Relaxed crystal structures

BaSn12Te13 (R-3), relaxed in r2SCAN+rVV10:
{"group": "R-3", "cell": {"a": 16.251, "c": 11.13}, "sites": [["Ba", "3a", 0, 0, 0], ["Sn", "18f", 0.3607, 0.1016, 0.3368], ["Sn", "18f", 0.153, 0.6151, 0.0033], ["Te", "18f", 0.1865, 0.0551, 0.1797], ["Te", "18f", 0.0772, 0.3094, 0.5], ["Te", "3b", 0, 0, 0.5]]}

RbSn12Te12I (R-3), relaxed in r2SCAN+rVV10:
{"group": "R-3", "cell": {"a": 16.241, "c": 11.331}, "sites": [["Rb", "3a", 0, 0, 0], ["Sn", "18f", 0.3569, 0.1, 0.3335], ["Sn", "18f", 0.1473, 0.6125, -0.0119], ["Te", "18f", 0.1866, 0.0548, 0.1851], ["Te", "18f", 0.0757, 0.3101, 0.4998], ["I", "3b", 0, 0, 0.5]]}

CsSn15Te15I (P1), relaxed in r2SCAN+rVV10:
{"group": "P1", "cell": {"a": 10.087, "b": 10.091, "c": 12.291, "alpha": 88.28, "beta": 64.39, "gamma": 106.09}, "sites": [["Cs", "1a", 0.0005, 0.0047, -0.0027], ["I", "1a", 0.9425, 0.3097, 0.1075], ["Sn", "1a", 0.6224, 0.1898, 0.065], ["Sn", "1a", 0.2697, 0.3878, 0.1329], ["Sn", "1a", 0.8713, 0.5848, 0.2136], ["Sn", "1a", 0.5055, 0.7589, 0.2564], ["Sn", "1a", 0.1298, 0.9426, 0.3211], ["Sn", "1a", 0.7449, 0.1283, 0.398], ["Sn", "1a", 0.3827, 0.3173, 0.434], ["Sn", "1a", 0.0012, 0.5019, 0.5047], ["Sn", "1a", 0.6256, 0.6935, 0.5737], ["Sn", "1a", 0.252, 0.8756, 0.6252], ["Sn", "1a", 0.8796, 0.0628, 0.6853], ["Sn", "1a", 0.5055, 0.2562, 0.7618], ["Sn", "1a", 0.1416, 0.4471, 0.7985], ["Sn", "1a", 0.7521, 0.621, 0.873], ["Sn", "1a", 0.371, 0.8113, 0.9474], ["Te", "1a", 0.3393, 0.1005, 0.0332], ["Te", "1a", 0.5748, 0.4664, 0.143], ["Te", "1a", 0.1868, 0.6563, 0.2192], ["Te", "1a", 0.7909, 0.8398, 0.3077], ["Te", "1a", 0.4402, 0.0258, 0.333], ["Te", "1a", 0.0607, 0.2149, 0.4018], ["Te", "1a", 0.6825, 0.4063, 0.4685], ["Te", "1a", 0.3086, 0.5824, 0.5243], ["Te", "1a", 0.9349, 0.7738, 0.5871], ["Te", "1a", 0.5518, 0.9638, 0.6574], ["Te", "1a", 0.1951, 0.1491, 0.6851], ["Te", "1a", 0.8112, 0.3336, 0.7701], ["Te", "1a", 0.4248, 0.5219, 0.8462], ["Te", "1a", 0.0594, 0.6965, 0.8826], ["Te", "1a", 0.6684, 0.8849, 0.9555]]}

CsSn15Te15F (P1), relaxed in r2SCAN+rVV10:
{"group": "P1", "cell": {"a": 10.032, "b": 10.083, "c": 12.001, "alpha": 89.75, "beta": 64.88, "gamma": 106.97}, "sites": [["Cs", "1a", 0.9884, 0.1075, 0.0284], ["F", "1a", 0.8821, 0.283, 0.2014], ["Sn", "1a", 0.6218, 0.1963, 0.0619], ["Sn", "1a", 0.2586, 0.3887, 0.1267], ["Sn", "1a", 0.8796, 0.5595, 0.191], ["Sn", "1a", 0.5123, 0.7594, 0.2426], ["Sn", "1a", 0.1327, 0.9417, 0.3143], ["Sn", "1a", 0.7553, 0.1483, 0.3752], ["Sn", "1a", 0.3711, 0.3112, 0.4421], ["Sn", "1a", 0.0001, 0.5038, 0.5022], ["Sn", "1a", 0.6293, 0.6965, 0.5634], ["Sn", "1a", 0.2527, 0.8804, 0.6265], ["Sn", "1a", 0.8822, 0.0674, 0.6823], ["Sn", "1a", 0.5031, 0.2545, 0.7497], ["Sn", "1a", 0.1296, 0.4632, 0.8072], ["Sn", "1a", 0.7535, 0.6263, 0.8712], ["Sn", "1a", 0.3836, 0.8144, 0.9336], ["Te", "1a", 0.3401, 0.0855, 0.0339], ["Te", "1a", 0.5499, 0.4583, 0.1484], ["Te", "1a", 0.1798, 0.6439, 0.2212], ["Te", "1a", 0.8044, 0.8136, 0.285], ["Te", "1a", 0.4374, 0.0193, 0.3401], ["Te", "1a", 0.0587, 0.2068, 0.4052], ["Te", "1a", 0.6786, 0.3985, 0.4743], ["Te", "1a", 0.301, 0.5768, 0.5393], ["Te", "1a", 0.9338, 0.7701, 0.5913], ["Te", "1a", 0.5552, 0.9578, 0.6594], ["Te", "1a", 0.1938, 0.1471, 0.6979], ["Te", "1a", 0.8071, 0.3303, 0.776], ["Te", "1a", 0.4297, 0.5189, 0.843], ["Te", "1a", 0.0551, 0.717, 0.903], ["Te", "1a", 0.6764, 0.8842, 0.9662]]}

CsAuSn15Te15 (P1), relaxed in r2SCAN+rVV10:
{"group": "P1", "cell": {"a": 10.015, "b": 10.049, "c": 11.991, "alpha": 88.84, "beta": 65.16, "gamma": 106.86}, "sites": [["Cs", "1a", 1.0127, 0.0376, 0.0138], ["Au", "1a", 0.9403, 0.328, 0.1082], ["Sn", "1a", 0.6538, 0.2106, 0.0712], ["Sn", "1a", 0.2274, 0.3854, 0.1291], ["Sn", "1a", 0.8654, 0.5684, 0.1959], ["Sn", "1a", 0.4917, 0.7495, 0.2631], ["Sn", "1a", 0.1271, 0.9439, 0.3186], ["Sn", "1a", 0.7615, 0.1457, 0.3666], ["Sn", "1a", 0.3773, 0.3185, 0.4368], ["Sn", "1a", 0.0009, 0.5038, 0.5033], ["Sn", "1a", 0.6197, 0.6922, 0.5714], ["Sn", "1a", 0.2516, 0.8807, 0.6242], ["Sn", "1a", 0.8789, 0.0647, 0.6878], ["Sn", "1a", 0.5074, 0.2561, 0.7561], ["Sn", "1a", 0.1133, 0.4414, 0.8424], ["Sn", "1a", 0.7519, 0.6256, 0.8757], ["Sn", "1a", 0.3872, 0.8238, 0.9383], ["Te", "1a", 0.371, 0.1001, 0.029], ["Te", "1a", 0.5616, 0.4632, 0.1448], ["Te", "1a", 0.1847, 0.6533, 0.2126], ["Te", "1a", 0.7847, 0.823, 0.3039], ["Te", "1a", 0.4363, 0.0225, 0.3369], ["Te", "1a", 0.0579, 0.2109, 0.4003], ["Te", "1a", 0.6826, 0.4005, 0.4657], ["Te", "1a", 0.3035, 0.5779, 0.5335], ["Te", "1a", 0.9365, 0.7725, 0.5845], ["Te", "1a", 0.567, 0.9704, 0.6386], ["Te", "1a", 0.1969, 0.1506, 0.6917], ["Te", "1a", 0.8149, 0.3336, 0.7726], ["Te", "1a", 0.4239, 0.5171, 0.8488], ["Te", "1a", 0.0592, 0.7093, 0.8953], ["Te", "1a", 0.6822, 0.8872, 0.9577]]}

CsAgSn15Te15 (P1), relaxed in r2SCAN+rVV10:
{"group": "P1", "cell": {"a": 10.021, "b": 10.052, "c": 12.007, "alpha": 88.82, "beta": 65.15, "gamma": 106.8}, "sites": [["Cs", "1a", 1.0095, 0.0401, 0.0142], ["Ag", "1a", 0.9352, 0.3288, 0.1084], ["Sn", "1a", 0.6467, 0.2076, 0.0712], ["Sn", "1a", 0.2279, 0.3858, 0.1281], ["Sn", "1a", 0.8652, 0.5713, 0.1963], ["Sn", "1a", 0.4905, 0.7492, 0.2628], ["Sn", "1a", 0.1255, 0.9433, 0.3196], ["Sn", "1a", 0.7584, 0.1418, 0.3715], ["Sn", "1a", 0.377, 0.3183, 0.437], ["Sn", "1a", 0.0003, 0.5034, 0.5037], ["Sn", "1a", 0.6199, 0.6912, 0.5711], ["Sn", "1a", 0.2507, 0.8807, 0.6247], ["Sn", "1a", 0.8788, 0.0648, 0.6878], ["Sn", "1a", 0.5077, 0.2562, 0.7555], ["Sn", "1a", 0.1173, 0.4445, 0.838], ["Sn", "1a", 0.7522, 0.6256, 0.8763], ["Sn", "1a", 0.3854, 0.8218, 0.9394], ["Te", "1a", 0.3676, 0.099, 0.0286], ["Te", "1a", 0.5621, 0.4634, 0.1448], ["Te", "1a", 0.185, 0.6534, 0.2125], ["Te", "1a", 0.7853, 0.8231, 0.3038], ["Te", "1a", 0.436, 0.0225, 0.3367], ["Te", "1a", 0.0585, 0.2111, 0.4001], ["Te", "1a", 0.6832, 0.4005, 0.4656], ["Te", "1a", 0.3042, 0.5788, 0.5322], ["Te", "1a", 0.9365, 0.7722, 0.5851], ["Te", "1a", 0.5665, 0.9696, 0.6393], ["Te", "1a", 0.1973, 0.151, 0.6918], ["Te", "1a", 0.815, 0.3336, 0.7724], ["Te", "1a", 0.4249, 0.5174, 0.8488], ["Te", "1a", 0.0593, 0.7106, 0.8963], ["Te", "1a", 0.6814, 0.8872, 0.9572]]}

CsAuSn14Te14 (I4/m), relaxed in r2SCAN+rVV10:
{"group": "I4/m", "cell": {"a": 10.029, "c": 18.949}, "sites": [["Cs", "2a", 0, 0, 0], ["Au", "2b", 0, 0, 0.5], ["Sn", "4e", 0, 0, 0.3441], ["Sn", "8h", 0.4011, 0.2257, 0], ["Sn", "16i", 0.302, 0.9005, 0.1664], ["Te", "4e", 0, 0, 0.1853], ["Te", "8h", 0.3301, 0.9059, 0], ["Te", "16i", 0.3972, 0.2008, 0.1658]]}

CsAuSn15Te15 (P1), relaxed in r2SCAN:
{"group": "P1", "cell": {"a": 10.187, "b": 10.132, "c": 12.115, "alpha": 88.07, "beta": 64.17, "gamma": 104.62}, "sites": [["Cs", "1a", -0.0029, 0.0219, -0.0069], ["Au", "1a", 0.7071, 0.4224, 0.4744], ["Sn", "1a", 0.6221, 0.1925, 0.0666], ["Sn", "1a", 0.2505, 0.3793, 0.1267], ["Sn", "1a", 0.873, 0.5703, 0.2218], ["Sn", "1a", 0.5027, 0.7619, 0.2539], ["Sn", "1a", 0.1279, 0.9406, 0.314], ["Sn", "1a", 0.7545, 0.1502, 0.3915], ["Sn", "1a", 0.4463, 0.3454, 0.4362], ["Sn", "1a", 0.9828, 0.4975, 0.4961], ["Sn", "1a", 0.6304, 0.6827, 0.5625], ["Sn", "1a", 0.256, 0.871, 0.6237], ["Sn", "1a", 0.8893, 0.067, 0.6771], ["Sn", "1a", 0.5317, 0.2648, 0.7436], ["Sn", "1a", 0.1371, 0.4411, 0.8094], ["Sn", "1a", 0.7524, 0.6198, 0.8752], ["Sn", "1a", 0.3764, 0.8161, 0.9374], ["Te", "1a", 0.3496, 0.1007, 0.0089], ["Te", "1a", 0.9052, 0.3114, 0.1346], ["Te", "1a", 0.5409, 0.4475, 0.1541], ["Te", "1a", 0.1741, 0.6412, 0.2253], ["Te", "1a", 0.7671, 0.8652, 0.3138], ["Te", "1a", 0.4157, 0.0147, 0.3333], ["Te", "1a", 0.047, 0.2011, 0.4049], ["Te", "1a", 0.3008, 0.5638, 0.5324], ["Te", "1a", 0.9294, 0.7662, 0.5843], ["Te", "1a", 0.5386, 0.9419, 0.6667], ["Te", "1a", 0.2018, 0.1475, 0.6665], ["Te", "1a", 0.812, 0.3261, 0.7768], ["Te", "1a", 0.4224, 0.511, 0.847], ["Te", "1a", 0.051, 0.6945, 0.8902], ["Te", "1a", 0.6585, 0.8701, 0.9652]]}

RbAuSn15Te15 (P1), relaxed in r2SCAN:
{"group": "P1", "cell": {"a": 10.081, "b": 10.142, "c": 11.928, "alpha": 89.78, "beta": 65.6, "gamma": 106.65}, "sites": [["Rb", "1a", 0.0211, 0.0145, -0.0258], ["Au", "1a", 0.5744, 0.4693, 0.1458], ["Sn", "1a", 0.6313, 0.2172, 0.059], ["Sn", "1a", 0.2733, 0.3866, 0.1194], ["Sn", "1a", 0.8657, 0.558, 0.1784], ["Sn", "1a", 0.506, 0.7381, 0.2399], ["Sn", "1a", 0.1268, 0.9334, 0.3172], ["Sn", "1a", 0.7614, 0.1307, 0.3717], ["Sn", "1a", 0.3996, 0.3446, 0.4174], ["Sn", "1a", 0.0059, 0.5071, 0.4937], ["Sn", "1a", 0.6412, 0.6986, 0.5526], ["Sn", "1a", 0.2638, 0.8836, 0.6104], ["Sn", "1a", 0.8867, 0.0653, 0.6731], ["Sn", "1a", 0.51, 0.2532, 0.7447], ["Sn", "1a", 0.1293, 0.4386, 0.8091], ["Sn", "1a", 0.7352, 0.6088, 0.8945], ["Sn", "1a", 0.3802, 0.8127, 0.9346], ["Te", "1a", 0.3322, 0.1117, 0.0483], ["Te", "1a", 0.9546, 0.2994, 0.1159], ["Te", "1a", 0.1651, 0.6545, 0.2293], ["Te", "1a", 0.7972, 0.8429, 0.2904], ["Te", "1a", 0.429, -0.0061, 0.3426], ["Te", "1a", 0.0464, 0.2125, 0.4157], ["Te", "1a", 0.6741, 0.4042, 0.4799], ["Te", "1a", 0.2968, 0.5788, 0.5394], ["Te", "1a", 0.9272, 0.7757, 0.5983], ["Te", "1a", 0.5509, 0.9641, 0.6666], ["Te", "1a", 0.2164, 0.1644, 0.6613], ["Te", "1a", 0.7995, 0.3322, 0.7881], ["Te", "1a", 0.4209, 0.5282, 0.854], ["Te", "1a", 0.0414, 0.685, 0.9109], ["Te", "1a", 0.659, 0.8857, 0.9811]]}

CsSn15Te15I (P1), relaxed in r2SCAN:
{"group": "P1", "cell": {"a": 9.366, "b": 9.166, "c": 15.214, "alpha": 90.37, "beta": 99.3, "gamma": 120.2}, "sites": [["Cs", "1a", -0.0075, 0.0048, 0.0029], ["I", "1a", 0.8782, 0.2066, 0.1477], ["Sn", "1a", 0.4791, -0.016, 1.0046], ["Sn", "1a", -0.0044, 0.5162, 0.9955], ["Sn", "1a", 0.4847, 0.4934, 1.0054], ["Sn", "1a", 0.7396, 0.3869, 0.2598], ["Sn", "1a", 0.2617, 0.38, 0.2727], ["Sn", "1a", 0.7321, 0.8608, 0.2632], ["Sn", "1a", 0.2294, 0.8606, 0.259], ["Sn", "1a", -0.0134, 0.7455, 0.5136], ["Sn", "1a", 0.4905, 0.7619, 0.5003], ["Sn", "1a", -0.0273, 0.238, 0.5053], ["Sn", "1a", 0.4888, 0.243, 0.5074], ["Sn", "1a", 0.2435, 0.1424, 0.745], ["Sn", "1a", 0.7231, 0.1162, 0.7526], ["Sn", "1a", 0.243, 0.6238, 0.7493], ["Sn", "1a", 0.7182, 0.6101, 0.7501], ["Te", "1a", 0.4124, 0.2028, 0.1278], ["Te", "1a", 0.8867, 0.663, 0.1366], ["Te", "1a", 0.3912, 0.6889, 0.1238], ["Te", "1a", 0.1482, 0.5703, 0.3795], ["Te", "1a", 0.6286, 0.5704, 0.3809], ["Te", "1a", 0.137, 0.0636, 0.3737], ["Te", "1a", 0.6336, 0.0522, 0.3799], ["Te", "1a", 0.8933, 0.9454, 0.6264], ["Te", "1a", 0.3832, 0.9452, 0.6201], ["Te", "1a", 0.8716, 0.4353, 0.6168], ["Te", "1a", 0.3833, 0.4296, 0.6237], ["Te", "1a", 0.6006, 0.8012, 0.8539], ["Te", "1a", 0.1451, 0.802, 0.8752], ["Te", "1a", 0.1537, 0.3369, 0.8638], ["Te", "1a", 0.6426, 0.3203, 0.8732]]}

RaSn12Te13 (R-3), relaxed in r2SCAN+rVV10:
{"group": "R-3", "cell": {"a": 16.25, "c": 11.241}, "sites": [["Ra", "3a", 0, 0, 0], ["Sn", "18f", 0.0266, 0.4329, 0.6709], ["Sn", "18f", 0.0515, 0.8714, 0.3377], ["Te", "3b", 0, 0, 0.5], ["Te", "18f", 0.023, 0.433, 0.1661], ["Te", "18f", 0.0555, 0.8677, 0.8141]]}

RaSn12Te13 (P1), relaxed in r2SCAN+rVV10:
{"group": "P1", "cell": {"a": 10.118, "b": 10.127, "c": 10.151, "alpha": 107.41, "beta": 107.51, "gamma": 106.72}, "sites": [["Ra", "1a", -0.0003, 0.0009, 1.0012], ["Sn", "1a", 0.6999, 0.2419, 0.0769], ["Sn", "1a", 0.3907, 0.4701, 0.1533], ["Sn", "1a", 0.0811, 0.7007, 0.234], ["Sn", "1a", 0.7689, 0.9281, 0.304], ["Sn", "1a", 0.4732, 0.1615, 0.3868], ["Sn", "1a", 0.1643, 0.3962, 0.4636], ["Sn", "1a", 0.8483, 0.6161, 0.5294], ["Sn", "1a", 0.538, 0.8461, 0.6068], ["Sn", "1a", 0.243, 0.0835, 0.6988], ["Sn", "1a", 0.9269, 0.3055, 0.7626], ["Sn", "1a", 0.6122, 0.5362, 0.8391], ["Sn", "1a", 0.3058, 0.7689, 0.9209], ["Te", "1a", 0.3728, 0.1261, 0.0549], ["Te", "1a", 0.0508, 0.3731, 0.1358], ["Te", "1a", 0.7289, 0.5731, 0.1933], ["Te", "1a", 0.418, 0.8068, 0.2696], ["Te", "1a", 0.1187, 0.0483, 0.3732], ["Te", "1a", 0.8052, 0.2642, 0.4283], ["Te", "1a", 0.4961, 0.4964, 0.5039], ["Te", "1a", 0.1848, 0.731, 0.5814], ["Te", "1a", 0.8629, 0.9434, 0.6273], ["Te", "1a", 0.5726, 0.1863, 0.7362], ["Te", "1a", 0.2643, 0.4213, 0.8152], ["Te", "1a", 0.9456, 0.6267, 0.8783], ["Te", "1a", 0.6271, 0.867, 0.9506]]}
